Relaxed crystal structures

Ca24BiCo5O36 (P-3), relaxed in r2SCAN+U:
{"group": "P-3", "cell": {"a": 9.203, "c": 11.134}, "sites": [["Ca", "2c", 0, 0, 0.2623], ["Ca", "2d", "1/3", "2/3", 0.0865], ["Ca", "2d", "1/3", "2/3", 0.5843], ["Ca", "6g", 0.0008, 0.3677, 0.2561], ["Ca", "6g", 0.0348, 0.3497, 0.9132], ["Ca", "6g", 0.036, 0.7044, 0.4195], ["Bi", "1a", 0, 0, 0], ["Co", "1b", 0, 0, 0.5], ["Co", "2d", "1/3", "2/3", 0.336], ["Co", "2d", "1/3", "2/3", 0.8342], ["O", "6g", 0.0335, 0.8432, 0.6012], ["O", "6g", 0.0484, 0.2038, 0.1089], ["O", "6g", 0.1507, 0.5117, 0.4354], ["O", "6g", 0.1512, 0.6424, 0.9348], ["O", "6g", 0.1761, 0.6895, 0.2365], ["O", "6g", 0.1781, 0.4863, 0.7358]]}

Ca24Co5ScO36 (P-3), relaxed in r2SCAN+U:
{"group": "P-3", "cell": {"a": 9.162, "c": 11.115}, "sites": [["Ca", "2c", 0, 0, 0.247], ["Ca", "2d", "1/3", "2/3", 0.0855], ["Ca", "2d", "1/3", "2/3", 0.5856], ["Ca", "6g", 0.0019, 0.3682, 0.7498], ["Ca", "6g", 0.035, 0.701, 0.9176], ["Ca", "6g", 0.0356, 0.3373, 0.4166], ["Co", "1a", 0, 0, 0], ["Co", "2d", "1/3", "2/3", 0.3347], ["Co", "2d", "1/3", "2/3", 0.8361], ["Sc", "1b", 0, 0, 0.5], ["O", "6g", 0.0311, 0.8464, 0.0985], ["O", "6g", 0.0401, 0.2018, 0.6093], ["O", "6g", 0.1505, 0.6371, 0.4343], ["O", "6g", 0.1511, 0.5087, 0.9359], ["O", "6g", 0.175, 0.6864, 0.7376], ["O", "6g", 0.1794, 0.4827, 0.2352]]}

Ca24Co5TiO36 (P-3), relaxed in r2SCAN+U:
{"group": "P-3", "cell": {"a": 9.141, "c": 11.092}, "sites": [["Ca", "2c", 0, 0, 0.2457], ["Ca", "2d", "1/3", "2/3", 0.0843], ["Ca", "2d", "1/3", "2/3", 0.5844], ["Ca", "6g", 0.0014, 0.3683, 0.7496], ["Ca", "6g", 0.0352, 0.3378, 0.4156], ["Ca", "6g", 0.0356, 0.7009, 0.9175], ["Co", "1a", 0, 0, 0], ["Co", "2d", "1/3", "2/3", 0.3339], ["Co", "2d", "1/3", "2/3", 0.8344], ["Ti", "1b", 0, 0, 0.5], ["O", "6g", 0.031, 0.8457, 0.099], ["O", "6g", 0.0332, 0.1897, 0.6037], ["O", "6g", 0.1494, 0.638, 0.4339], ["O", "6g", 0.1498, 0.5102, 0.9341], ["O", "6g", 0.1765, 0.692, 0.735], ["O", "6g", 0.1786, 0.4825, 0.2345]]}

Ca24Co5AlO36 (P-3), relaxed in r2SCAN+U:
{"group": "P-3", "cell": {"a": 9.118, "c": 11.073}, "sites": [["Ca", "2c", 0, 0, 0.2496], ["Ca", "2d", "1/3", "2/3", 0.0842], ["Ca", "2d", "1/3", "2/3", 0.584], ["Ca", "6g", 0.0012, 0.367, 0.7479], ["Ca", "6g", 0.0348, 0.3321, 0.4171], ["Ca", "6g", 0.0352, 0.7015, 0.917], ["Co", "1a", 0, 0, 0], ["Co", "2d", "1/3", "2/3", 0.3339], ["Co", "2d", "1/3", "2/3", 0.8341], ["Al", "1b", 0, 0, 0.5], ["O", "6g", 0.0293, 0.1865, 0.6016], ["O", "6g", 0.0298, 0.845, 0.0992], ["O", "6g", 0.1492, 0.6363, 0.4336], ["O", "6g", 0.1497, 0.5102, 0.9338], ["O", "6g", 0.1766, 0.6924, 0.7347], ["O", "6g", 0.1788, 0.4821, 0.2344]]}
